Relaxed point defects in Mo2STe3 (P63/mmc)

Each is one defect in a periodic cell, named by the atoms that it adds and removes. Nearby atoms may have rearranged, and its site needn't be the most stable one. Unless it was free, the lattice is the bulk crystal's, which may come from another functional.

One Mo vacancy (Mo23S12Te36, charge -4), relaxed in r2SCAN+rVV10:
71
Lattice="10.331 5.9646 0 0 11.9293 0 0 0 14.0354" pbc="T T T"
Te 1.735 12.856 1.507
Te 3.399 3.971 1.629
Te 8.647 13.086 1.612
Te 1.786 7.019 1.715
Te 5.184 12.839 1.715
Te 10.289 16.019 1.704
Te 8.455 6.817 1.785
Te 5.327 6.852 1.786
S 3.557 9.896 1.932
S 6.783 15.781 1.931
Te 7.174 9.88 1.952
S 10.322 9.998 2.125
Mo 3.378 2.034 3.43
Mo 1.901 10.856 3.401
Mo 5.211 4.726 3.523
Mo 1.733 4.988 3.522
Mo 0.014 8.067 3.524
Mo 3.525 8.099 3.505
Mo 5.101 10.801 3.51
Mo 6.907 13.992 3.526
Mo 8.307 16.597 3.548
Mo 8.838 11.317 3.567
Mo 9.036 8.666 3.707
Te 1.191 1.21 4.833
S 3.468 9.969 5.015
S 10.323 10.166 5.106
S 6.753 15.757 5.131
Te 7.116 9.984 5.239
Te 5.173 6.842 5.347
Te 1.801 7.028 5.319
Te 0.037 10.104 5.292
Te 5.08 12.862 5.266
Te 3.365 3.892 5.363
Te 8.081 6.772 5.35
Te 8.649 13.156 5.455
Te 5.154 4.944 8.698
Te 1.735 4.953 8.724
Te 3.454 7.927 8.709
Te 10.329 7.905 8.694
Te 1.722 10.923 8.698
Te 5.176 10.897 8.699
Te 8.594 10.937 8.717
Te 6.877 13.869 8.724
Te 8.62 16.861 8.709
S 0.02 7.936 8.962
S 6.881 7.915 8.964
S 3.436 13.884 8.981
Mo 3.461 3.805 10.525
Mo 1.616 7.024 10.525
Mo 5.283 6.989 10.516
Mo 8.478 6.992 10.514
Mo 0.017 9.776 10.514
Mo 6.878 9.756 10.515
Mo 3.443 9.918 10.531
Mo 10.32 9.91 10.517
Mo 5.026 12.946 10.527
Mo 1.844 12.958 10.526
Mo 8.761 13 10.529
Mo 6.874 15.88 10.519
S 0.021 7.943 12.082
S 6.885 7.913 12.064
S 3.435 13.886 12.071
Te 1.727 4.951 12.325
Te 5.16 4.952 12.343
Te 3.462 7.917 12.343
Te 10.32 7.909 12.332
Te 1.71 10.913 12.347
Te 8.588 10.929 12.324
Te 6.88 13.875 12.327
Te 8.616 16.87 12.328
Te 5.186 10.895 12.352

One Mo vacancy (Mo23S12Te36, charge -3, atomic moments summing to 0.9 μB), loosely relaxed in r2SCAN+rVV10:
71
Lattice="10.331 5.9646 0 0 11.9293 0 0 0 14.0354" pbc="T T T"
Te 1.735 12.851 1.498
Te 3.388 3.976 1.628
Te 8.647 13.087 1.614
Te 1.801 7.029 1.721
Te 5.17 12.845 1.702
Te 10.293 16.023 1.722
Te 5.345 6.843 1.767
Te 8.459 6.806 1.786
S 3.584 9.888 1.924
Te 7.165 9.877 1.947
S 6.769 15.762 1.924
S 10.321 10.009 2.116
Mo 3.367 2.033 3.43
Mo 1.947 10.853 3.408
Mo 5.203 4.71 3.519
Mo 1.73 4.992 3.522
Mo 0.011 8.057 3.525
Mo 3.556 8.094 3.508
Mo 5.11 10.821 3.506
Mo 6.895 13.969 3.523
Mo 8.274 16.597 3.545
Mo 8.824 11.316 3.565
Mo 9.042 8.671 3.714
Te 1.176 1.213 4.834
S 3.501 9.958 5.03
S 10.321 10.182 5.113
S 6.74 15.736 5.13
Te 7.103 9.985 5.235
Te 5.198 6.835 5.343
Te 1.808 7.037 5.317
Te 0.042 10.11 5.275
Te 5.067 12.865 5.274
Te 3.358 3.888 5.364
Te 8.065 6.75 5.353
Te 8.644 13.155 5.452
Te -0.001 1.949 8.684
Te 1.731 4.95 8.711
Te 5.152 4.946 8.704
Te 3.454 7.927 8.708
Te 1.723 10.929 8.694
Te 5.179 10.904 8.702
Te 8.605 10.924 8.696
Te 6.874 13.878 8.714
Te 8.618 16.864 8.704
S 0.007 7.928 8.987
S 6.885 7.929 8.987
S 3.436 13.888 8.996
Mo 3.448 3.826 10.528
Mo 1.624 7.002 10.525
Mo 5.273 6.988 10.521
Mo 8.504 6.993 10.513
Mo 0.013 9.794 10.512
Mo 6.9 9.797 10.52
Mo 3.443 9.921 10.529
Mo 10.32 9.913 10.517
Mo 5.048 12.948 10.529
Mo 1.819 12.957 10.528
Mo 8.721 12.958 10.522
Mo 6.877 15.88 10.521
S 6.893 7.926 12.049
S 0.005 7.933 12.054
S 3.433 13.888 12.061
Te 1.721 4.95 12.339
Te 5.16 4.954 12.349
Te 3.46 7.918 12.348
Te 10.32 7.919 12.343
Te 8.603 10.92 12.345
Te 6.882 13.882 12.335
Te 8.617 16.873 12.331
Te 1.71 10.915 12.35
Te 5.185 10.9 12.353

One Mo vacancy (Mo23S12Te36, charge -1, atomic moments summing to 0.8 μB), relaxed in r2SCAN+rVV10:
71
Lattice="10.331 5.9646 0 0 11.9293 0 0 0 14.0354" pbc="T T T"
Te 3.565 3.969 1.732
Te 1.731 6.894 1.702
Te 5.197 6.976 1.66
Te 8.664 6.984 1.703
Te 0.006 9.904 1.664
Te 6.816 10.019 1.712
Te 1.773 12.827 1.745
Te 8.519 12.941 1.703
Te 4.884 13.103 1.761
S 0.001 3.976 1.982
S 6.958 4.026 1.956
S 3.432 9.867 1.968
Mo 0.041 2.114 3.509
Mo 1.644 4.861 3.504
Mo 5.409 4.989 3.504
Mo 3.466 8.007 3.51
Mo 6.883 7.987 3.508
Mo 1.819 10.722 3.514
Mo 4.95 10.89 3.513
Mo 8.687 10.892 3.507
Mo 10.305 13.895 3.508
Mo 6.844 14.136 3.504
Mo 8.574 16.852 3.508
S 0.003 3.976 5.031
S 6.956 4.025 5.055
S 3.434 9.863 5.058
Te 3.562 3.95 5.267
Te 1.731 6.89 5.312
Te 8.664 6.982 5.314
Te 6.821 10.017 5.307
Te 1.745 12.818 5.302
Te 8.515 12.943 5.31
Te 4.88 13.104 5.252
Te 5.198 6.97 5.356
Te 0 9.9 5.357
Te 0.016 1.977 8.706
Te 1.742 4.963 8.705
Te 5.166 4.973 8.706
Te 3.453 7.94 8.714
Te 1.722 10.935 8.706
Te 5.174 10.94 8.708
Te 8.608 10.937 8.709
Te 6.89 13.908 8.708
Te 8.626 16.9 8.714
S 0.005 7.948 8.995
S 6.895 7.953 8.995
S 3.446 13.917 8.996
Mo 3.456 3.858 10.525
Mo 0.009 3.972 10.525
Mo 1.624 7.009 10.525
Mo 5.28 7.011 10.525
Mo 8.518 7.022 10.525
Mo 0.015 9.817 10.526
Mo 6.894 9.823 10.525
Mo 3.446 9.941 10.526
Mo 1.83 12.973 10.524
Mo 5.065 12.984 10.525
Mo 8.716 12.978 10.526
Mo 6.89 15.905 10.525
S 0.006 7.945 12.055
S 6.897 7.954 12.054
S 3.447 13.916 12.053
Te 0.018 1.977 12.345
Te 1.74 4.963 12.345
Te 5.166 4.974 12.343
Te 3.452 7.941 12.337
Te 1.72 10.938 12.344
Te 5.176 10.94 12.341
Te 8.608 10.937 12.342
Te 6.89 13.908 12.341
Te 8.625 16.901 12.337

One interstitial S atom (Mo24S13Te36, charge -2), relaxed in r2SCAN+rVV10:
73
Lattice="10.331 5.9646 0 0 11.9293 0 0 0 14.0354" pbc="T T T"
Te 1.71 0.994 1.781
Te 3.405 4.01 1.801
Te 1.712 6.931 1.798
Te 5.138 6.938 1.801
Te 8.614 6.943 1.783
Te 6.85 9.951 1.806
Te 5.181 12.872 1.807
Te 8.571 12.921 1.802
Te 10.312 15.919 1.789
S 6.887 3.977 2.135
S 3.443 9.937 2.088
S 10.324 9.947 2.087
Mo 3.45 1.992 3.586
Mo 5.266 4.9 3.631
Mo 8.493 4.915 3.631
Mo 6.885 7.94 3.598
Mo 3.413 8.067 3.609
Mo 10.31 8.076 3.603
Mo 1.819 10.865 3.602
Mo 8.692 10.861 3.609
Mo 10.32 13.919 3.599
Mo 6.87 14.044 3.636
Mo 1.561 4.924 3.675
Mo 5.035 10.828 3.68
S 6.88 3.977 5.178
S 3.398 9.916 5.168
S 10.287 9.921 5.165
Te 1.704 0.991 5.396
Te 3.419 3.971 5.419
Te 1.701 6.969 5.431
Te 5.144 6.964 5.41
Te 8.607 6.954 5.418
Te 6.882 9.917 5.43
Te 5.147 12.913 5.424
Te 8.596 12.914 5.412
Te 10.319 15.911 5.413
Te 0.018 1.987 8.621
Te 1.741 4.984 8.622
Te 5.19 4.987 8.612
Te 3.455 7.982 8.605
Te 1.73 10.943 8.617
Te 5.193 10.934 8.625
Te 8.637 10.929 8.602
Te 6.918 13.928 8.617
Te 8.633 16.907 8.641
S 0.05 7.977 8.87
S 6.94 7.983 8.866
S 3.457 13.921 8.856
Mo 3.468 3.854 10.398
Mo 0.017 3.979 10.435
Mo 6.886 3.978 10.45
Mo 1.645 7.038 10.426
Mo 8.518 7.034 10.433
Mo 5.302 7.071 10.355
Mo 0.027 9.821 10.432
Mo 6.925 9.831 10.425
Mo 3.452 9.958 10.437
Mo 1.845 12.983 10.403
Mo 5.071 12.999 10.403
Mo 8.777 12.974 10.359
S 3.451 1.992 11.9
S 0.013 7.95 11.948
S 6.894 7.961 11.947
Te 0.025 1.98 12.245
Te 1.767 4.977 12.231
Te 5.156 5.026 12.229
Te 3.488 7.947 12.229
Te 5.199 10.961 12.233
Te 8.625 10.966 12.237
Te 6.932 13.888 12.234
Te 1.724 10.956 12.251
Te 8.628 16.905 12.253
S 5.167 2.983 14.032

One interstitial S atom (Mo24S13Te36, charge -1, atomic moments summing to 0.8 μB), relaxed in r2SCAN+rVV10:
73
Lattice="10.331 5.9646 0 0 11.9293 0 0 0 14.0354" pbc="T T T"
S 5.169 2.985 0
Te 1.705 1.02 1.774
Te 3.379 4.067 1.827
Te 1.71 6.96 1.792
Te 5.144 6.958 1.785
Te 8.618 6.969 1.777
Te 6.864 9.97 1.776
Te 5.188 12.964 1.796
Te 8.581 12.951 1.794
Te 10.314 15.943 1.787
S 6.902 4.023 2.137
S 3.436 9.952 2.065
S 10.321 9.976 2.088
Mo 3.434 2.03 3.581
Mo 5.267 4.934 3.63
Mo 8.504 4.952 3.631
Mo 6.883 7.969 3.584
Mo 3.422 8.088 3.596
Mo 10.309 8.099 3.599
Mo 1.824 10.894 3.59
Mo 5.04 10.868 3.621
Mo 8.684 10.891 3.599
Mo 10.324 13.944 3.599
Mo 6.886 14.083 3.631
Mo 1.554 4.963 3.678
S 3.422 9.95 5.14
S 6.888 4.01 5.175
S 10.277 9.948 5.16
Te 1.705 1.015 5.394
Te 3.417 4.002 5.421
Te 1.71 7.007 5.437
Te 5.15 6.992 5.407
Te 8.602 6.991 5.418
Te 6.862 9.953 5.407
Te 5.149 12.938 5.399
Te 8.599 12.938 5.413
Te 10.329 15.94 5.409
Te 0.008 1.959 8.625
Te 1.738 4.959 8.622
Te 5.188 4.96 8.636
Te 3.474 7.945 8.628
Te 1.735 10.908 8.617
Te 5.186 10.906 8.628
Te 8.627 10.892 8.597
Te 6.92 13.895 8.614
Te 8.632 16.884 8.642
S 0.06 7.95 8.875
S 6.916 7.949 8.894
S 3.449 13.887 8.86
Mo 3.451 3.815 10.404
Mo 0.013 3.954 10.435
Mo 1.653 7.006 10.435
Mo 5.297 7.031 10.414
Mo 8.514 7.005 10.445
Mo 0.028 9.799 10.435
Mo 6.915 9.811 10.439
Mo 1.832 12.945 10.404
Mo 8.783 12.935 10.357
Mo 5.07 12.964 10.405
Mo 3.453 9.93 10.452
Mo 6.904 15.868 10.453
S 0.016 7.922 11.947
S 3.434 13.874 11.898
S 6.901 7.946 11.969
Te 0.023 1.956 12.249
Te 1.757 4.946 12.24
Te 5.15 4.935 12.238
Te 5.193 10.94 12.249
Te 8.629 10.938 12.241
Te 6.959 13.832 12.207
Te 3.473 7.927 12.258
Te 1.717 10.929 12.259
Te 8.632 16.878 12.26

One interstitial Te atom (Mo24S12Te37, charge -2), loosely relaxed in r2SCAN+rVV10:
73
Lattice="10.331 5.9646 0 0 11.9293 0 0 0 14.0354" pbc="T T T"
Te 1.495 1.818 1.222
Te 5.386 13.77 1.22
Te 3.424 4.396 1.683
Te 8.625 6.966 1.722
Te 8.6 12.922 1.747
Te 1.606 6.942 1.82
Te 5.272 6.937 1.837
Te 0.095 9.977 1.788
Te 6.792 9.966 1.8
S 7.019 4.179 2.035
S 10.208 10.122 2.033
Te 3.457 11.831 1.995
S 3.44 9.275 2.117
Mo 3.427 2.328 3.208
Mo 6.938 14.179 3.431
Mo 10.259 8.208 3.453
Mo 5.358 4.949 3.613
Mo 1.512 4.961 3.615
Mo 8.613 4.974 3.595
Mo 6.979 7.945 3.639
Mo 8.621 10.893 3.603
Mo 10.264 13.914 3.637
Mo 4.903 10.333 3.712
Mo 1.967 10.363 3.705
Mo 3.418 7.676 3.775
Te 1.815 12.831 4.988
Te 5.062 12.828 4.957
S 10.253 9.925 5.114
S 6.979 15.897 5.094
Te 3.432 3.928 5.33
Te 8.772 6.975 5.395
S 3.425 9.514 5.355
Te 8.435 12.948 5.369
Te 1.544 6.836 5.533
Te 5.323 6.832 5.514
Te 6.881 9.906 5.508
Te 10.321 15.864 5.511
Te 0.032 1.976 8.691
Te 1.753 4.948 8.714
Te 5.149 4.953 8.711
Te 3.454 7.939 8.698
Te 8.616 10.931 8.67
Te 1.737 10.96 8.69
Te 5.167 10.955 8.698
Te 6.881 13.903 8.685
Te 8.616 16.893 8.672
S 0.029 7.957 8.959
S 6.872 7.958 8.953
S 3.451 13.917 9
Mo 3.454 3.845 10.544
Mo 1.632 7.014 10.505
Mo 5.276 7.012 10.502
Mo 8.486 7.011 10.467
Mo 0.021 9.828 10.491
Mo 6.893 9.823 10.494
Mo 3.446 9.939 10.518
Mo 10.328 9.945 10.507
Mo 1.839 12.977 10.531
Mo 5.07 12.985 10.529
Mo 8.745 12.971 10.469
Mo 6.898 15.904 10.502
S 0.011 7.955 12.019
S 6.893 7.953 12.023
S 3.452 13.908 12.064
Te 1.718 4.973 12.334
Te 5.184 4.978 12.336
Te 3.458 7.932 12.331
Te 10.279 7.936 12.28
Te 1.714 10.935 12.341
Te 5.188 10.931 12.336
Te 8.597 10.946 12.32
Te 6.962 13.9 12.279
Te 8.635 16.906 12.31

One interstitial Te atom (Mo24S12Te37, charge -1, atomic moments summing to 0.8 μB), loosely relaxed in r2SCAN+rVV10:
73
Lattice="10.331 5.9646 0 0 11.9293 0 0 0 14.0354" pbc="T T T"
Te 5.372 13.765 1.226
Te 1.509 1.828 1.267
Te 3.448 4.409 1.692
Te 8.623 6.963 1.729
Te 8.605 12.925 1.732
Te 1.611 6.934 1.823
Te 5.283 6.936 1.824
Te 0.083 9.955 1.78
Te 6.788 9.971 1.786
S 7.017 4.16 2.036
S 10.224 10.101 2.037
Te 3.399 11.842 1.969
S 3.446 9.277 2.122
Mo 3.438 2.341 3.228
Mo 6.951 14.162 3.437
Mo 10.265 8.185 3.474
Mo 1.526 4.953 3.621
Mo 5.368 4.956 3.617
Mo 6.968 7.946 3.635
Mo 8.617 10.9 3.588
Mo 10.261 13.909 3.636
Mo 8.622 16.894 3.596
Mo 1.945 10.368 3.701
Mo 4.905 10.373 3.696
Mo 3.436 7.668 3.765
Te 1.819 12.835 5.008
Te 5.07 12.841 4.975
S 10.246 9.927 5.108
S 6.987 15.893 5.094
Te 3.442 3.94 5.345
S 3.431 9.519 5.327
Te 8.758 6.97 5.399
Te 8.443 12.939 5.376
Te 1.556 6.835 5.526
Te 5.326 6.837 5.52
Te 6.874 9.911 5.493
Te 10.319 15.858 5.518
Te 0.028 1.976 8.689
Te 1.751 4.951 8.71
Te 5.15 4.954 8.71
Te 3.454 7.941 8.697
Te 8.612 10.932 8.67
Te 1.736 10.959 8.69
Te 5.166 10.953 8.697
Te 6.88 13.903 8.687
Te 8.615 16.894 8.676
S 0.027 7.956 8.958
S 6.873 7.957 8.959
S 3.451 13.917 8.997
Mo 3.454 3.847 10.538
Mo 1.631 7.016 10.504
Mo 5.272 7.01 10.504
Mo 8.488 7.011 10.474
Mo 0.017 9.826 10.49
Mo 6.893 9.826 10.496
Mo 3.446 9.938 10.518
Mo 10.324 9.947 10.501
Mo 1.837 12.978 10.525
Mo 5.068 12.982 10.527
Mo 8.743 12.97 10.47
Mo 6.897 15.905 10.504
S 0.009 7.954 12.019
S 6.889 7.954 12.022
S 3.45 13.91 12.06
Te 1.718 4.977 12.328
Te 5.18 4.977 12.334
Te 3.455 7.932 12.333
Te 10.283 7.94 12.271
Te 1.71 10.934 12.335
Te 5.186 10.93 12.335
Te 8.598 10.947 12.319
Te 6.958 13.898 12.277
Te 8.632 16.904 12.313

One interstitial Mo atom (Mo25S12Te36, charge +4, atomic moments summing to 1.8 μB), loosely relaxed in r2SCAN+rVV10:
73
Lattice="10.331 5.9646 0 0 11.9293 0 0 0 14.0354" pbc="T T T"
Mo 5.666 3.287 0.426
Te 5.056 12.819 1.643
Te 1.666 0.967 1.704
Te 3.29 3.939 1.652
Te 1.706 6.962 1.706
Te 5.144 6.977 1.688
Te 8.633 6.989 1.694
Te 0.039 9.944 1.699
Te 6.881 9.924 1.706
Te 8.617 12.897 1.686
S 3.429 9.916 2.002
S 10.302 9.941 2.003
S 7.006 15.966 2.088
Mo 3.398 1.963 3.514
Mo 1.58 4.918 3.534
Mo 5.239 4.881 3.455
Mo 8.591 4.966 3.529
Mo 6.886 7.928 3.519
Mo 3.427 8.055 3.525
Mo 10.308 8.081 3.538
Mo 1.824 10.86 3.538
Mo 5.044 10.852 3.525
Mo 8.693 10.879 3.522
Mo 10.307 13.926 3.521
Mo 6.848 14.018 3.454
S 6.889 15.903 5.001
S 3.448 9.917 5.058
S 10.308 9.958 5.062
Te 3.432 3.968 5.316
Te 5.148 6.907 5.308
Te 1.707 6.952 5.347
Te 6.869 9.936 5.34
Te 5.153 12.919 5.315
Te 8.549 12.938 5.313
Te 1.698 0.987 5.353
Te 8.608 6.973 5.37
Te 0.008 9.937 5.365
Te 0.002 1.987 8.692
Te 1.736 4.97 8.687
Te 5.158 4.993 8.704
Te 3.47 7.946 8.694
Te 1.72 10.937 8.687
Te 5.175 10.94 8.691
Te 8.612 10.958 8.694
Te 6.905 13.9 8.711
Te 8.635 16.912 8.681
S 0.018 7.939 8.988
S 6.885 7.977 8.989
S 3.435 13.91 8.976
Mo 3.439 3.837 10.498
Mo 0.003 3.98 10.508
Mo 6.913 3.994 10.482
Mo 1.646 7.013 10.508
Mo 5.292 7.045 10.527
Mo 8.5 7.03 10.501
Mo 0.014 9.812 10.5
Mo 6.905 9.846 10.512
Mo 3.444 9.946 10.508
Mo 1.822 12.977 10.503
Mo 5.037 12.982 10.502
Mo 8.752 12.981 10.531
S 3.433 1.983 12.041
S 0.039 7.952 12.035
S 6.907 7.982 12.038
Te 0.002 1.981 12.32
Te 1.734 4.967 12.319
Te 5.155 4.954 12.287
Te 3.45 7.965 12.33
Te 1.712 10.942 12.323
Te 5.171 10.94 12.322
Te 8.622 10.933 12.338
Te 6.867 13.92 12.29
Te 8.638 16.912 12.312

One interstitial Mo atom (Mo25S12Te36, charge +2), relaxed in r2SCAN+rVV10:
73
Lattice="10.331 5.9646 0 0 11.9293 0 0 0 14.0354" pbc="T T T"
Te 1.762 1.035 1.658
Te 3.398 3.991 1.657
Te 5.174 6.917 1.654
Te 1.76 6.99 1.652
Te 8.575 6.972 1.67
Te 6.928 9.953 1.654
Te 5.156 12.872 1.652
Te 8.574 12.953 1.659
Te 10.311 15.853 1.658
S 0.002 4.173 1.883
S 3.618 9.841 1.866
S 6.716 15.804 1.887
Mo 0.005 2.489 3.49
Mo 5.193 4.878 3.489
Mo 1.63 4.995 3.49
Mo 0.009 7.902 3.491
Mo 3.504 8.03 3.489
Mo 6.845 7.979 3.49
Mo 2.173 10.674 3.489
Mo 5.129 10.843 3.489
Mo 8.703 10.952 3.49
Mo 0.022 11.92 3.49
Mo 3.491 13.937 3.491
Mo 6.816 13.982 3.49
Mo 8.18 16.645 3.49
S 0.003 4.173 5.096
S 3.618 9.84 5.111
S 6.716 15.804 5.091
Te 1.761 1.035 5.326
Te 3.398 3.993 5.323
Te 5.173 6.917 5.325
Te 1.761 6.99 5.328
Te 8.574 6.972 5.311
Te 6.927 9.954 5.326
Te 5.156 12.871 5.328
Te 8.572 12.952 5.322
Te 10.31 15.854 5.324
Te 0.007 1.978 8.71
Te 1.733 4.973 8.715
Te 5.158 4.971 8.712
Te 3.456 7.941 8.715
Te 1.718 10.939 8.706
Te 5.182 10.931 8.717
Te 8.606 10.943 8.713
Te 6.892 13.906 8.714
Te 8.621 16.9 8.71
S 6.894 7.95 8.993
S 0.004 7.954 8.992
S 3.445 13.915 8.992
Mo 3.451 3.852 10.524
Mo 0.001 3.975 10.523
Mo 1.621 7.021 10.523
Mo 5.28 7.012 10.524
Mo 8.51 7.017 10.524
Mo 0.01 9.82 10.524
Mo 6.9 9.816 10.524
Mo 3.444 9.94 10.523
Mo 1.832 12.977 10.524
Mo 5.063 12.982 10.523
Mo 8.721 12.982 10.524
Mo 6.888 15.905 10.522
S 6.894 7.949 12.057
S 0.005 7.953 12.056
S 3.447 13.914 12.056
Te 0.008 1.979 12.335
Te 1.732 4.973 12.33
Te 5.16 4.971 12.334
Te 3.456 7.941 12.33
Te 1.719 10.938 12.34
Te 5.181 10.932 12.329
Te 8.607 10.942 12.333
Te 6.892 13.908 12.331
Te 8.621 16.899 12.335

One interstitial Mo atom (Mo25S12Te36, charge +3, atomic moments summing to 2.7 μB), loosely relaxed in r2SCAN+rVV10:
73
Lattice="10.331 5.9646 0 0 11.9293 0 0 0 14.0354" pbc="T T T"
Mo 5.684 3.283 0.416
Te 3.299 3.945 1.634
Te 5.059 12.819 1.629
Te 1.672 0.973 1.685
Te 1.712 6.966 1.686
Te 5.151 6.984 1.669
Te 8.638 6.997 1.677
Te 0.046 9.946 1.68
Te 6.888 9.931 1.684
Te 8.621 12.906 1.667
S 3.434 9.92 1.978
S 10.309 9.948 1.977
S 7.015 4.054 2.066
Mo 5.249 4.893 3.435
Mo 6.853 14.032 3.429
Mo 3.402 1.969 3.494
Mo 1.587 4.923 3.51
Mo 8.6 4.971 3.508
Mo 6.891 7.938 3.498
Mo 3.431 8.059 3.5
Mo 10.314 8.086 3.514
Mo 1.829 10.863 3.513
Mo 5.052 10.854 3.503
Mo 8.699 10.882 3.497
Mo 10.315 13.929 3.5
S 6.897 3.981 4.983
S 3.456 9.921 5.036
S 10.315 9.962 5.04
Te 1.704 0.991 5.331
Te 3.437 3.976 5.3
Te 5.151 6.915 5.289
Te 1.714 6.955 5.325
Te 8.616 6.979 5.347
Te 0.018 9.942 5.345
Te 6.876 9.943 5.322
Te 5.158 12.924 5.295
Te 8.551 12.943 5.288
Te 1.73 4.965 8.71
Te 5.15 4.988 8.724
Te 3.464 7.94 8.717
Te 10.327 7.946 8.716
Te 1.712 10.931 8.716
Te 5.171 10.933 8.713
Te 8.604 10.95 8.714
Te 6.9 13.892 8.728
Te 8.628 16.904 8.703
S 0.011 7.935 9.003
S 6.88 7.969 9.006
S 3.426 13.905 8.99
Mo 3.427 3.833 10.522
Mo 6.906 3.987 10.503
Mo 1.636 7.009 10.533
Mo 8.498 7.022 10.528
Mo 0.005 9.808 10.527
Mo 6.896 9.836 10.538
Mo 3.438 9.939 10.529
Mo 10.325 9.941 10.528
Mo 1.816 12.973 10.527
Mo 5.03 12.974 10.525
Mo 5.288 7.041 10.552
Mo 8.748 12.975 10.553
S 3.425 1.977 12.067
S 0.03 7.949 12.068
S 6.903 7.974 12.071
Te 1.722 4.963 12.338
Te 5.143 4.952 12.299
Te 10.328 7.943 12.337
Te 3.442 7.961 12.348
Te 1.707 10.937 12.338
Te 5.163 10.931 12.339
Te 6.866 13.906 12.297
Te 8.63 16.905 12.333
Te 8.616 10.925 12.357

One interstitial Mo atom (Mo25S12Te36, charge +1, atomic moments summing to 0.9 μB), relaxed in r2SCAN+rVV10:
73
Lattice="10.331 5.9646 0 0 11.9293 0 0 0 14.0354" pbc="T T T"
Te 1.761 1.022 1.676
Te 3.388 3.989 1.666
Te 5.184 6.906 1.663
Te 1.763 6.996 1.657
Te 8.576 6.971 1.67
Te 6.94 9.95 1.661
Te 5.153 12.866 1.659
Te 8.57 12.963 1.666
Te 10.322 15.858 1.671
S 0 4.18 1.884
S 3.63 9.833 1.878
S 6.709 15.801 1.88
Mo 8.164 4.713 3.495
Mo 5.194 4.857 3.492
Mo 1.615 5.008 3.493
Mo 0.009 7.908 3.492
Mo 3.518 8.029 3.492
Mo 6.858 7.971 3.496
Mo 10.326 8.464 3.501
Mo 2.164 10.675 3.484
Mo 5.135 10.83 3.492
Mo 8.718 10.965 3.493
Mo 0.004 11.924 3.495
Mo 3.489 13.934 3.494
Mo 6.8 13.991 3.494
S 0.003 4.189 5.106
S 3.621 9.837 5.102
S 6.708 15.798 5.106
Te 1.75 1.04 5.314
Te 3.388 3.994 5.32
Te 5.182 6.907 5.325
Te 1.762 6.998 5.329
Te 8.583 6.976 5.318
Te 6.937 9.953 5.327
Te 5.15 12.866 5.329
Te 8.567 12.963 5.32
Te 10.307 15.858 5.319
Te 0.008 1.979 8.708
Te 1.735 4.973 8.71
Te 5.16 4.971 8.707
Te 3.458 7.941 8.708
Te 1.72 10.937 8.704
Te 5.183 10.931 8.709
Te 8.607 10.942 8.707
Te 6.893 13.906 8.709
Te 8.621 16.899 8.707
S 6.893 7.95 8.989
S 0.004 7.953 8.989
S 3.447 13.915 8.989
Mo 3.451 3.852 10.52
Mo 0.001 3.977 10.52
Mo 1.623 7.02 10.519
Mo 5.28 7.011 10.52
Mo 8.51 7.017 10.52
Mo 0.01 9.819 10.519
Mo 6.9 9.816 10.52
Mo 3.447 9.939 10.519
Mo 1.832 12.977 10.519
Mo 5.064 12.981 10.519
Mo 8.72 12.98 10.52
Mo 6.888 15.904 10.52
S 6.894 7.949 12.052
S 0.006 7.952 12.051
S 3.448 13.914 12.051
Te 0.009 1.979 12.332
Te 1.733 4.974 12.329
Te 5.159 4.971 12.334
Te 3.457 7.941 12.329
Te 1.719 10.938 12.335
Te 5.182 10.931 12.328
Te 8.607 10.942 12.334
Te 6.892 13.907 12.33
Te 8.621 16.898 12.333

S in place of one Mo atom (Mo23S13Te36, charge +2), relaxed in r2SCAN+rVV10:
72
Lattice="10.331 5.9646 0 0 11.9293 0 0 0 14.0354" pbc="T T T"
Te 5.205 6.975 1.621
Te 0.009 9.901 1.624
Te 6.952 9.898 1.617
Te 8.682 12.89 1.617
Te 3.572 4.103 1.689
Te 1.751 6.928 1.667
Te 8.651 6.952 1.668
Te 1.677 12.754 1.689
S 3.464 9.837 1.957
S 10.33 9.946 1.962
Te 5.134 12.944 1.984
S 6.99 15.942 1.957
S 2.498 2.537 3.546
Mo 1.617 4.951 3.505
Mo 5.408 5.01 3.496
Mo 0.016 7.944 3.495
Mo 6.899 7.946 3.494
Mo 3.484 7.99 3.497
Mo 10.297 8.059 3.504
Mo 1.811 10.711 3.497
Mo 5.15 10.658 3.459
Mo 8.7 10.883 3.487
Mo 7.123 14.071 3.459
Mo 8.6 16.846 3.496
Te 5.085 12.973 4.823
S 3.482 9.853 5.015
S 10.31 9.957 5.039
S 6.985 15.919 5.014
Te 1.744 6.943 5.334
Te 8.634 6.95 5.331
Te 6.926 9.929 5.344
Te 8.642 12.898 5.344
Te 3.568 4.152 5.353
Te 5.204 6.983 5.376
Te 0.002 9.898 5.374
Te 1.633 12.738 5.354
Te 1.718 4.978 8.726
Te 5.147 4.981 8.731
Te 8.605 4.978 8.736
Te 3.437 7.955 8.735
Te 10.324 7.954 8.726
Te 1.707 10.95 8.731
Te 5.162 10.955 8.718
Te 8.586 10.951 8.734
Te 6.871 13.912 8.718
S 3.436 1.995 9.013
S 6.875 7.962 9.017
S 10.318 13.926 9.017
Mo 1.819 1.062 10.542
Mo 3.436 3.861 10.542
Mo 6.87 3.976 10.545
Mo 1.604 7.025 10.544
Mo 5.262 7.02 10.547
Mo 8.495 7.032 10.545
Mo 6.871 9.833 10.545
Mo 10.318 9.95 10.54
Mo 3.437 9.959 10.546
Mo 5.051 12.992 10.546
Mo 8.696 12.995 10.546
Mo 10.329 15.795 10.547
S 3.433 1.997 12.071
S 6.875 7.961 12.071
S 10.319 13.926 12.071
Te 8.602 4.982 12.349
Te 3.433 7.956 12.35
Te 8.589 10.949 12.346
Te 1.718 4.976 12.354
Te 5.138 4.979 12.355
Te 10.327 7.955 12.354
Te 1.704 10.959 12.356
Te 5.163 10.958 12.367
Te 6.869 13.911 12.367
